Relaxed structures from a DFT study of the coincidence interface of Si-terminated CoSi2(111) with two sheets of graphene

They can include metastable forms and reference structures, such as a clean host or a free molecule. Learned potentials proposed many of the starting structures, and made any amorphous part.

A slab (C84Co27Si54), relaxed in r2SCAN+rVV10 with the first 42 atoms held:
165
Lattice="5.6295 9.7506 0 -11.259 0 0 0 0 25.1708" pbc="T T F"
C -9.937 0.454 19.178
C -2.431 0.454 19.178
C -4.844 0.918 19.178
C -1.091 0.918 19.178
C -7.257 1.382 19.178
C -3.504 1.382 19.178
C -9.669 1.846 19.178
C -5.916 1.846 19.178
C -8.329 2.311 19.178
C -0.823 2.311 19.178
C -3.236 2.775 19.178
C 0.517 2.775 19.178
C -5.648 3.239 19.178
C -1.895 3.239 19.178
C -8.061 3.704 19.178
C -4.308 3.704 19.178
C -6.72 4.168 19.178
C 0.786 4.168 19.178
C -1.627 4.632 19.178
C 2.126 4.632 19.178
C -4.04 5.097 19.178
C -0.287 5.097 19.178
C -6.452 5.561 19.178
C -2.699 5.561 19.178
C -5.112 6.025 19.178
C 2.394 6.025 19.178
C -0.019 6.49 19.178
C 3.734 6.49 19.178
C -2.431 6.954 19.178
C 1.322 6.954 19.178
C -4.844 7.418 19.178
C -1.091 7.418 19.178
C -3.504 7.883 19.178
C 4.002 7.883 19.178
C -5.916 8.347 19.178
C 1.59 8.347 19.178
C -0.823 8.811 19.178
C 2.93 8.811 19.178
C -3.236 9.275 19.178
C 0.517 9.275 19.178
C -1.895 9.74 19.178
C 5.611 9.74 19.178
Si -9.133 2.465 4.851
Si -5.38 2.466 4.851
Si -1.627 2.466 4.851
Si -7.256 5.716 4.851
Si -3.504 5.716 4.851
Si 0.249 5.716 4.851
Si -5.38 8.966 4.851
Si -1.627 8.966 4.851
Si 2.126 8.966 4.851
Co -7.257 1.382 5.525
Co -3.504 1.382 5.524
Co 0.249 1.382 5.525
Co -5.38 4.632 5.525
Co -1.627 4.632 5.525
Co 2.126 4.632 5.524
Co -3.504 7.883 5.524
Co 0.249 7.883 5.525
Co 4.002 7.883 5.525
Si -9.133 0.299 6.339
Si -5.38 0.299 6.339
Si -1.627 0.299 6.339
Si -7.257 3.549 6.339
Si -3.503 3.549 6.339
Si 0.249 3.549 6.339
Si -5.38 6.799 6.339
Si -1.627 6.799 6.339
Si 2.126 6.799 6.339
Si -7.257 1.382 7.807
Si -3.504 1.382 7.807
Si 0.249 1.382 7.808
Si -5.38 4.632 7.808
Si -1.627 4.632 7.807
Si 2.126 4.632 7.807
Si -3.504 7.883 7.807
Si 0.249 7.883 7.808
Si 4.002 7.883 7.807
Co -9.133 0.299 8.634
Co -5.38 0.299 8.634
Co -1.627 0.299 8.634
Co -7.257 3.549 8.634
Co -3.503 3.549 8.634
Co 0.249 3.549 8.634
Co -5.38 6.799 8.634
Co -1.627 6.799 8.634
Co 2.126 6.799 8.634
Si -9.133 2.465 9.461
Si -5.38 2.466 9.461
Si -1.627 2.465 9.461
Si -7.256 5.716 9.461
Si -3.504 5.716 9.461
Si 0.249 5.716 9.461
Si -5.38 8.966 9.461
Si -1.627 8.966 9.461
Si 2.126 8.966 9.461
Si -9.133 0.299 10.93
Si -5.38 0.299 10.93
Si -1.627 0.298 10.93
Si -7.257 3.549 10.93
Si -3.503 3.549 10.93
Si 0.249 3.549 10.93
Si -5.38 6.8 10.93
Si -1.627 6.799 10.93
Si 2.126 6.799 10.93
Co -9.133 2.465 11.745
Co -5.38 2.466 11.745
Co -1.627 2.466 11.745
Co -7.256 5.716 11.745
Co -3.504 5.715 11.745
Co 0.249 5.716 11.745
Co -5.38 8.966 11.745
Co -1.627 8.966 11.745
Co 2.126 8.966 11.745
Si -7.257 1.382 12.412
Si -3.504 1.382 12.406
Si 0.249 1.382 12.407
Si -5.38 4.632 12.407
Si -1.627 4.632 12.412
Si 2.126 4.632 12.406
Si -3.504 7.883 12.406
Si 0.249 7.883 12.407
Si 4.002 7.883 12.412
C -7.257 1.382 15.847
C -1.627 4.632 15.847
C 4.002 7.883 15.847
C -6.184 0.453 15.85
C -2.431 0.454 15.851
C -8.598 0.918 15.85
C -4.844 0.918 15.851
C 0.249 1.382 15.857
C -9.669 1.847 15.856
C -2.163 1.847 15.852
C -4.576 2.311 15.852
C -0.823 2.311 15.856
C -6.988 2.776 15.85
C -3.236 2.775 15.851
C -5.648 3.239 15.856
C 1.858 3.239 15.852
C -8.061 3.704 15.851
C -0.555 3.703 15.85
C -2.968 4.168 15.85
C 0.786 4.168 15.851
C -5.38 4.632 15.857
C -7.793 5.097 15.852
C -4.039 5.097 15.856
C -6.453 5.561 15.856
C 1.053 5.561 15.852
C -1.359 6.026 15.85
C 2.394 6.025 15.851
C -3.771 6.489 15.852
C -0.019 6.489 15.856
C -6.184 6.953 15.85
C -2.431 6.954 15.851
C -4.844 7.418 15.851
C 2.661 7.418 15.85
C 0.249 7.883 15.857
C -2.163 8.347 15.852
C 1.59 8.347 15.856
C -4.576 8.811 15.852
C -0.823 8.811 15.856
C -3.236 9.276 15.851
C 4.271 9.276 15.85
C 1.858 9.739 15.852
C 5.611 9.739 15.856

A slab (C84Co28Si56), relaxed in r2SCAN+rVV10 with the first 42 atoms held:
168
Lattice="5.6295 9.7506 0 -11.259 0 0 0 0 25.1708" pbc="T T F"
C -3.753 0 19.178
C 0 0 19.178
C -6.166 0.464 19.178
C -2.413 0.464 19.178
C -8.578 0.929 19.178
C -4.825 0.929 19.178
C -7.238 1.393 19.178
C 0.268 1.393 19.178
C -9.651 1.857 19.178
C -2.145 1.857 19.178
C -4.557 2.322 19.178
C -0.804 2.322 19.178
C -6.97 2.786 19.178
C -3.217 2.786 19.178
C -5.63 3.25 19.178
C 1.877 3.25 19.178
C -8.042 3.715 19.178
C -0.536 3.715 19.178
C -2.949 4.179 19.178
C 0.804 4.179 19.178
C -5.361 4.643 19.178
C -1.608 4.643 19.178
C -7.774 5.107 19.178
C -4.021 5.107 19.178
C -6.434 5.572 19.178
C 1.072 5.572 19.178
C -1.34 6.036 19.178
C 2.413 6.036 19.178
C -3.753 6.5 19.178
C 0 6.5 19.178
C -6.166 6.965 19.178
C -2.413 6.965 19.178
C -4.825 7.429 19.178
C 2.681 7.429 19.178
C 0.268 7.893 19.178
C 4.021 7.893 19.178
C -2.145 8.358 19.178
C 1.608 8.358 19.178
C -4.557 8.822 19.178
C -0.804 8.822 19.178
C -3.217 9.286 19.178
C 4.289 9.286 19.178
Si -7.995 2.227 4.381
Si -4.226 2.222 4.358
Si -0.493 2.225 4.368
Si -6.111 5.489 4.382
Si -2.361 5.476 4.355
Si 1.386 5.481 4.371
Si -4.25 8.71 4.384
Si -0.472 8.714 4.366
Si 3.257 8.73 4.393
Co -6.109 1.139 5.031
Co -4.23 4.394 5.029
Co -0.494 4.396 5.03
Co -2.354 7.632 5.045
Co -9.875 1.136 5.053
Co -2.36 1.144 5.056
Co -7.992 4.398 5.06
Co 1.391 7.639 5.069
Co -6.134 7.65 5.084
Si -7.987 0.051 5.807
Si -6.104 3.31 5.823
Si 1.381 3.311 5.828
Si -4.242 6.562 5.848
Si -4.236 0.059 5.872
Si -0.493 0.063 5.892
Si -2.363 3.311 5.873
Si -0.485 6.554 5.88
Si 3.26 6.559 5.893
Si -9.88 1.13 7.324
Si -6.097 1.133 7.305
Si -2.369 1.153 7.345
Si -7.988 4.401 7.333
Si -4.212 4.411 7.314
Si -0.504 4.397 7.312
Si -2.355 7.603 7.321
Si 1.379 7.638 7.35
Si -6.143 7.654 7.368
Co -7.983 0.019 8.095
Co -6.073 3.316 8.11
Co 1.362 3.316 8.118
Co -4.25 6.571 8.138
Co -4.241 0.06 8.178
Co -0.496 0.087 8.207
Co -2.356 3.321 8.186
Co -0.485 6.532 8.201
Co 3.236 6.548 8.209
Si -7.966 2.226 8.777
Si -6.12 5.471 8.949
Si -4.222 2.221 8.986
Si -0.505 2.245 9.016
Si -2.391 5.488 8.997
Si 1.375 5.457 9.026
Si -4.264 8.725 8.967
Si -0.458 8.702 8.98
Si 3.258 8.725 9.002
Si 1.462 3.255 10.328
Si -2.344 9.739 10.307
Si -6.087 3.302 10.394
Si -4.299 6.592 10.419
Si -4.245 0.04 10.468
Si -0.515 0.085 10.493
Si -2.373 3.331 10.478
Si -0.482 6.539 10.499
Si 3.215 6.541 10.501
Co -7.938 2.142 11.013
Co -6.135 5.475 11.237
Co -4.233 2.236 11.303
Co -2.474 5.566 11.3
Co -4.245 8.727 11.285
Co -0.492 8.693 11.309
Co 3.255 8.724 11.3
Co -0.439 2.319 11.397
Co 1.362 5.317 11.411
Si -9.907 1.096 11.929
Si -2.37 1.148 11.938
Si -7.874 4.331 11.943
Si -4.278 4.396 11.916
Si -6.127 7.632 11.902
Si 1.391 7.604 11.924
Si -5.989 1.114 12.021
Si -0.774 4.542 12.043
Si -2.383 7.65 12.086
Co -7.961 0.183 12.55
Si 1.072 3.469 12.835
Si -8.129 2.311 13.283
C -0.018 0 15.833
C -2.431 0.464 15.803
C -4.842 0.928 15.849
C -1.091 0.928 15.823
C -3.503 1.393 15.817
C -0.824 2.321 15.847
C -3.235 2.786 15.815
C -1.896 3.25 15.818
C -4.308 3.715 15.826
C -1.627 4.644 15.815
C -4.039 5.108 15.81
C -0.287 5.108 15.829
C -6.451 5.574 15.843
C -2.699 5.572 15.802
C -5.11 6.038 15.81
C 2.397 6.039 15.841
C -0.017 6.501 15.813
C 3.736 6.502 15.823
C -2.43 6.965 15.81
C 1.323 6.966 15.811
C -4.842 7.43 15.804
C -1.089 7.429 15.814
C -3.502 7.894 15.82
C 4.004 7.895 15.797
C -5.915 8.358 15.802
C 1.591 8.358 15.803
C -0.819 8.822 15.847
C 2.931 8.822 15.797
C 0.519 9.286 15.83
C -9.938 0.464 15.888
C -9.673 1.854 15.948
C -5.913 1.857 15.91
C 0.516 2.783 15.901
C -5.647 3.252 15.883
C -6.718 4.183 15.903
C 0.786 4.181 15.88
C 2.129 4.647 15.901
C -3.234 9.286 15.868
C -1.891 9.75 15.899
C -7.249 1.389 15.962
C -8.328 2.322 15.961
C -8.058 3.723 15.953

A slab (C84Co26Si52), relaxed in r2SCAN+rVV10 with the first 42 atoms held:
162
Lattice="5.6295 9.7506 0 -11.259 0 0 0 0 25.1708" pbc="T T F"
C -9.938 0.457 19.178
C -2.432 0.457 19.178
C -4.844 0.921 19.178
C -1.091 0.921 19.178
C -7.257 1.385 19.178
C -3.504 1.385 19.178
C -9.67 1.85 19.178
C -5.917 1.85 19.178
C -8.329 2.314 19.178
C -0.823 2.314 19.178
C -3.236 2.778 19.178
C 0.517 2.778 19.178
C -5.649 3.242 19.178
C -1.896 3.242 19.178
C -8.061 3.707 19.178
C -4.308 3.707 19.178
C -6.721 4.171 19.178
C 0.785 4.171 19.178
C -1.628 4.635 19.178
C 2.125 4.635 19.178
C -4.04 5.1 19.178
C -0.287 5.1 19.178
C -6.453 5.564 19.178
C -2.7 5.564 19.178
C -5.113 6.028 19.178
C 2.393 6.028 19.178
C -0.019 6.493 19.178
C 3.734 6.493 19.178
C -2.432 6.957 19.178
C 1.321 6.957 19.178
C -4.844 7.421 19.178
C -1.091 7.421 19.178
C -3.504 7.886 19.178
C 4.002 7.886 19.178
C -5.917 8.35 19.178
C 1.589 8.35 19.178
C -0.823 8.814 19.178
C 2.93 8.814 19.178
C -3.236 9.279 19.178
C 0.517 9.279 19.178
C -1.896 9.743 19.178
C 5.61 9.743 19.178
Si -9.11 2.869 5.04
Si -1.618 2.874 5.032
Si -7.233 6.12 5.04
Si -3.491 6.125 5.042
Si 0.273 6.119 5.025
Si -5.362 9.372 5.025
Si -1.614 9.376 5.041
Si 2.138 9.379 5.033
Si -5.36 2.871 5.067
Co -7.239 1.785 5.741
Co -3.479 1.786 5.739
Co 0.264 1.788 5.683
Co -5.359 5.041 5.741
Co -1.611 5.043 5.695
Co 2.152 5.034 5.71
Co -3.491 8.292 5.718
Co 0.264 8.289 5.695
Co 4.019 8.292 5.683
Si -9.121 0.71 6.512
Si -5.36 0.7 6.52
Si -1.603 0.702 6.513
Si -7.233 3.952 6.521
Si -3.48 3.957 6.52
Si 0.266 3.955 6.492
Si -5.369 7.208 6.513
Si -1.609 7.206 6.51
Si 2.143 7.207 6.492
Si -7.239 1.778 8.023
Si -3.463 1.776 8.021
Si 0.27 1.797 7.957
Si -5.353 5.045 8.024
Si 2.137 5.043 7.986
Si -1.604 5.051 7.972
Si -3.476 8.284 7.989
Si 0.26 8.278 7.972
Si 4.015 8.283 7.958
Co -9.143 0.701 8.82
Co -5.347 0.678 8.823
Co -1.569 0.683 8.833
Co -7.248 3.962 8.829
Co -3.455 3.957 8.823
Co 0.259 3.957 8.794
Co -5.373 7.234 8.82
Co -1.605 7.203 8.818
Co 2.138 7.212 8.794
Si -9.119 2.883 9.594
Si -5.348 2.864 9.563
Si -1.598 2.863 9.619
Si -7.249 6.122 9.595
Si -3.501 6.119 9.612
Si 0.278 6.116 9.63
Si -1.613 9.388 9.613
Si 2.158 9.368 9.618
Si -5.346 9.364 9.668
Si -9.14 0.692 11.091
Si -5.328 0.672 11.118
Si -1.625 0.715 11.084
Si -3.442 3.945 11.119
Si 0.273 3.945 11.073
Si -7.26 3.97 11.122
Si -5.363 7.236 11.091
Si -1.589 7.195 11.099
Si 2.156 7.206 11.074
Co -5.355 2.868 11.825
Co -9.14 2.838 11.861
Co -1.565 2.852 11.904
Co -3.524 6.133 11.904
Co 0.282 6.113 11.937
Co -7.22 6.164 11.864
Co 2.188 9.343 11.904
Co -1.633 9.4 11.905
Si -7.199 1.822 12.495
Si -3.521 1.808 12.514
Si -5.371 4.988 12.502
Si 2.166 5.027 12.478
Si -1.65 5.072 12.54
Si -3.391 8.237 12.498
Si 0.222 8.308 12.545
C -9.934 0.496 15.83
C -1.088 0.96 15.822
C 0.252 1.424 15.821
C -2.16 1.889 15.849
C 0.52 2.818 15.837
C 1.861 3.281 15.847
C -7.79 5.138 15.844
C 3.737 6.532 15.826
C -6.181 6.996 15.827
C 2.664 7.46 15.827
C -5.914 8.389 15.817
C -4.573 8.853 15.834
C 2.932 8.854 15.824
C 4.273 9.318 15.811
C -7.522 0.031 15.872
C -3.769 0.032 15.855
C -6.182 0.496 15.877
C -8.594 0.96 15.852
C -3.501 1.425 15.867
C -5.913 1.889 15.878
C -8.327 2.353 15.855
C -4.573 2.354 15.879
C -6.986 2.817 15.864
C -1.892 3.282 15.861
C -4.305 3.745 15.876
C -0.552 3.746 15.853
C -6.718 4.21 15.857
C -2.965 4.21 15.874
C -5.377 4.674 15.861
C 2.128 4.674 15.852
C -0.284 5.139 15.868
C -2.698 5.603 15.883
C 1.056 5.604 15.86
C -5.108 6.068 15.857
C -1.357 6.068 15.878
C -3.769 6.532 15.878
C 1.324 6.996 15.854
C -1.089 7.461 15.88
C -3.5 7.924 15.868
C 0.252 7.925 15.866
C -2.16 8.389 15.878
C 0.52 9.319 15.871

A slab (C84Co27Si54), relaxed in r2SCAN+rVV10 with the first 42 atoms held:
165
Lattice="5.6295 9.7506 0 -11.259 0 0 0 0 25.1708" pbc="T T F"
C -9.937 0.454 19.178
C -2.431 0.454 19.178
C -4.844 0.918 19.178
C -1.091 0.918 19.178
C -7.257 1.382 19.178
C -3.504 1.382 19.178
C -9.669 1.846 19.178
C -5.916 1.846 19.178
C -8.329 2.311 19.178
C -0.823 2.311 19.178
C -3.236 2.775 19.178
C 0.517 2.775 19.178
C -5.648 3.239 19.178
C -1.895 3.239 19.178
C -8.061 3.704 19.178
C -4.308 3.704 19.178
C -6.72 4.168 19.178
C 0.786 4.168 19.178
C -1.627 4.632 19.178
C 2.126 4.632 19.178
C -4.04 5.097 19.178
C -0.287 5.097 19.178
C -6.452 5.561 19.178
C -2.699 5.561 19.178
C -5.112 6.025 19.178
C 2.394 6.025 19.178
C -0.019 6.49 19.178
C 3.734 6.49 19.178
C -2.431 6.954 19.178
C 1.322 6.954 19.178
C -4.844 7.418 19.178
C -1.091 7.418 19.178
C -3.504 7.883 19.178
C 4.002 7.883 19.178
C -5.916 8.347 19.178
C 1.59 8.347 19.178
C -0.823 8.811 19.178
C 2.93 8.811 19.178
C -3.236 9.275 19.178
C 0.517 9.275 19.178
C -1.895 9.74 19.178
C 5.611 9.74 19.178
Si -8.287 2.39 4.838
Si -4.534 2.39 4.837
Si -0.78 2.39 4.838
Si -6.41 5.64 4.838
Si -2.657 5.64 4.838
Si 1.096 5.64 4.837
Si -4.534 8.89 4.837
Si -0.78 8.89 4.838
Si 2.973 8.89 4.838
Co -10.163 1.306 5.511
Co -6.41 1.306 5.511
Co -2.657 1.306 5.511
Co -8.287 4.557 5.511
Co -4.533 4.557 5.511
Co -0.781 4.556 5.511
Co -6.41 7.807 5.511
Co -2.657 7.807 5.511
Co 1.096 7.807 5.511
Si -8.287 0.223 6.325
Si -4.534 0.223 6.325
Si -0.78 0.223 6.325
Si -6.41 3.473 6.325
Si -2.657 3.473 6.325
Si 1.096 3.473 6.325
Si -4.534 6.724 6.325
Si -0.78 6.723 6.325
Si 2.972 6.723 6.325
Si -10.162 1.307 7.794
Si -6.41 1.307 7.794
Si -2.657 1.306 7.794
Si -8.286 4.556 7.794
Si -4.533 4.557 7.794
Si -0.781 4.557 7.794
Si -6.41 7.807 7.794
Si -2.657 7.806 7.794
Si 1.097 7.807 7.794
Co -8.287 0.222 8.621
Co -4.534 0.224 8.621
Co -0.779 0.223 8.621
Co -6.409 3.473 8.621
Co -2.657 3.473 8.621
Co 1.096 3.474 8.621
Co -4.534 6.724 8.621
Co -0.779 6.724 8.621
Co 2.972 6.723 8.621
Si -8.286 2.39 9.446
Si -4.533 2.39 9.45
Si -0.78 2.39 9.448
Si -6.41 5.64 9.448
Si -2.657 5.64 9.446
Si 1.096 5.64 9.45
Si -4.533 8.89 9.45
Si -0.78 8.89 9.448
Si 2.973 8.89 9.446
Si -8.287 0.222 10.917
Si -4.534 0.224 10.916
Si -0.779 0.223 10.916
Si -6.409 3.474 10.916
Si -2.657 3.473 10.917
Si 1.095 3.474 10.916
Si -4.534 6.724 10.916
Si -0.779 6.724 10.916
Si 2.972 6.723 10.917
Co -8.286 2.391 11.728
Co -4.534 2.39 11.735
Co -0.78 2.39 11.733
Co -6.41 5.64 11.733
Co -2.657 5.641 11.728
Co 1.096 5.64 11.735
Co -4.534 8.89 11.735
Co -0.78 8.89 11.733
Co 2.973 8.891 11.728
Si -10.161 1.307 12.396
Si -6.412 1.306 12.395
Si -2.657 1.306 12.395
Si -8.286 4.556 12.395
Si -4.532 4.558 12.396
Si -0.783 4.557 12.395
Si -6.412 7.807 12.395
Si -2.657 7.806 12.395
Si 1.098 7.808 12.396
C -6.178 0.302 15.845
C -2.425 0.303 15.845
C -8.591 0.767 15.841
C -4.838 0.767 15.842
C -7.251 1.231 15.842
C 0.254 1.232 15.846
C -9.663 1.696 15.841
C -2.157 1.696 15.847
C -4.57 2.16 15.842
C -6.983 2.624 15.843
C -3.23 2.625 15.844
C -9.395 3.089 15.841
C -5.643 3.089 15.844
C -8.055 3.553 15.845
C -0.549 3.552 15.845
C -2.962 4.017 15.841
C 0.792 4.018 15.842
C -5.375 4.482 15.846
C -1.621 4.482 15.842
C -7.787 4.946 15.847
C -4.034 4.946 15.841
C 1.059 5.41 15.842
C -1.353 5.875 15.843
C 2.399 5.875 15.844
C -3.766 6.339 15.841
C -0.013 6.339 15.844
C -6.178 6.802 15.845
C -2.425 6.803 15.845
C -4.838 7.268 15.842
C 2.668 7.267 15.841
C 0.254 7.732 15.846
C 4.008 7.732 15.842
C -2.157 8.197 15.847
C 1.596 8.196 15.841
C -4.57 8.661 15.842
C -3.23 9.125 15.844
C 4.276 9.125 15.843
C -5.643 9.589 15.844
C 1.864 9.589 15.841
C -0.817 2.16 15.852
C -6.447 5.41 15.852
C -0.817 8.661 15.852

A slab (C84Co27Si54), relaxed in r2SCAN+rVV10 with the first 42 atoms held:
165
Lattice="5.6295 9.7506 0 -11.259 0 0 0 0 25.1708" pbc="T T F"
C -9.937 0.454 19.178
C -2.431 0.454 19.178
C -4.844 0.918 19.178
C -1.091 0.918 19.178
C -7.257 1.382 19.178
C -3.504 1.382 19.178
C -9.669 1.846 19.178
C -5.916 1.846 19.178
C -8.329 2.311 19.178
C -0.823 2.311 19.178
C -3.236 2.775 19.178
C 0.517 2.775 19.178
C -5.648 3.239 19.178
C -1.895 3.239 19.178
C -8.061 3.704 19.178
C -4.308 3.704 19.178
C -6.72 4.168 19.178
C 0.786 4.168 19.178
C -1.627 4.632 19.178
C 2.126 4.632 19.178
C -4.04 5.097 19.178
C -0.287 5.097 19.178
C -6.452 5.561 19.178
C -2.699 5.561 19.178
C -5.112 6.025 19.178
C 2.394 6.025 19.178
C -0.019 6.49 19.178
C 3.734 6.49 19.178
C -2.431 6.954 19.178
C 1.322 6.954 19.178
C -4.844 7.418 19.178
C -1.091 7.418 19.178
C -3.504 7.883 19.178
C 4.002 7.883 19.178
C -5.916 8.347 19.178
C 1.59 8.347 19.178
C -0.823 8.811 19.178
C 2.93 8.811 19.178
C -3.236 9.275 19.178
C 0.517 9.275 19.178
C -1.895 9.74 19.178
C 5.611 9.74 19.178
Si -9.673 2.649 4.836
Si -5.92 2.65 4.836
Si -2.167 2.65 4.836
Si -7.797 5.9 4.836
Si -4.044 5.899 4.836
Si -0.29 5.9 4.836
Si -2.167 9.15 4.836
Si 1.586 9.15 4.836
Si -5.92 9.15 4.836
Co -7.796 1.566 5.509
Co -4.044 1.566 5.509
Co -0.291 1.566 5.51
Co -5.92 4.816 5.51
Co -2.167 4.816 5.509
Co 1.586 4.816 5.509
Co -4.044 8.066 5.509
Co -0.291 8.067 5.51
Co 3.463 8.067 5.509
Si -9.673 0.483 6.323
Si -5.92 0.483 6.324
Si -2.167 0.483 6.323
Si -7.797 3.733 6.323
Si -4.044 3.733 6.323
Si -0.291 3.733 6.324
Si -5.92 6.983 6.324
Si -2.167 6.983 6.323
Si 1.586 6.983 6.323
Si -7.796 1.566 7.792
Si -4.044 1.566 7.792
Si -0.291 1.566 7.792
Si -5.92 4.816 7.792
Si -2.167 4.816 7.792
Si 1.586 4.816 7.792
Si -4.044 8.067 7.792
Si -0.291 8.066 7.792
Si 3.463 8.067 7.792
Co -9.673 0.483 8.618
Co -5.92 0.483 8.62
Co -2.168 0.483 8.619
Co -7.797 3.733 8.619
Co -4.043 3.733 8.618
Co -0.291 3.733 8.62
Co -5.92 6.983 8.62
Co -2.168 6.983 8.619
Co 1.586 6.983 8.618
Si -9.673 2.649 9.446
Si -5.92 2.65 9.445
Si -2.167 2.649 9.446
Si -7.797 5.9 9.446
Si -4.044 5.899 9.446
Si -0.291 5.9 9.445
Si -2.167 9.15 9.446
Si 1.586 9.15 9.446
Si -5.92 9.15 9.445
Si -9.673 0.483 10.914
Si -5.92 0.483 10.916
Si -2.168 0.483 10.915
Si -7.797 3.733 10.915
Si -4.043 3.733 10.914
Si -0.291 3.733 10.916
Si -5.92 6.983 10.916
Si -2.168 6.983 10.915
Si 1.586 6.983 10.914
Co -9.672 2.649 11.73
Co -2.168 2.649 11.731
Co -5.92 2.651 11.728
Co -7.798 5.899 11.731
Co -4.043 5.899 11.73
Co -0.291 5.901 11.728
Co -2.168 9.149 11.731
Co 1.587 9.149 11.73
Co -5.92 9.151 11.728
Si -7.794 1.566 12.394
Si -4.046 1.565 12.392
Si -0.291 1.567 12.392
Si -5.921 4.817 12.392
Si -2.165 4.816 12.394
Si 1.584 4.816 12.392
Si -4.046 8.066 12.392
Si -0.291 8.068 12.392
Si 3.465 8.066 12.394
C -3.697 0.173 15.841
C 0.055 0.173 15.846
C -6.11 0.638 15.837
C -2.357 0.638 15.839
C -8.524 1.102 15.843
C -4.77 1.102 15.839
C -7.182 1.567 15.839
C 0.324 1.567 15.845
C -9.595 2.031 15.847
C -2.09 2.031 15.84
C -4.502 2.495 15.843
C -0.749 2.495 15.841
C -6.914 2.96 15.84
C -3.162 2.959 15.844
C -5.574 3.424 15.846
C 1.932 3.423 15.841
C -7.987 3.888 15.839
C -0.481 3.888 15.837
C -2.894 4.353 15.843
C 0.859 4.352 15.839
C -5.306 4.817 15.845
C -1.553 4.817 15.839
C -7.719 5.282 15.84
C -3.966 5.281 15.847
C -6.379 5.746 15.841
C 1.127 5.746 15.843
C -1.285 6.21 15.84
C 2.468 6.21 15.844
C -3.697 6.673 15.841
C 0.055 6.674 15.846
C -6.11 7.138 15.837
C -2.357 7.138 15.839
C -4.77 7.602 15.839
C 2.735 7.603 15.843
C 0.324 8.067 15.845
C 4.077 8.067 15.839
C -2.09 8.532 15.84
C 1.664 8.531 15.847
C -4.502 8.996 15.843
C -0.749 8.996 15.841
C -3.162 9.46 15.844
C 4.345 9.461 15.84
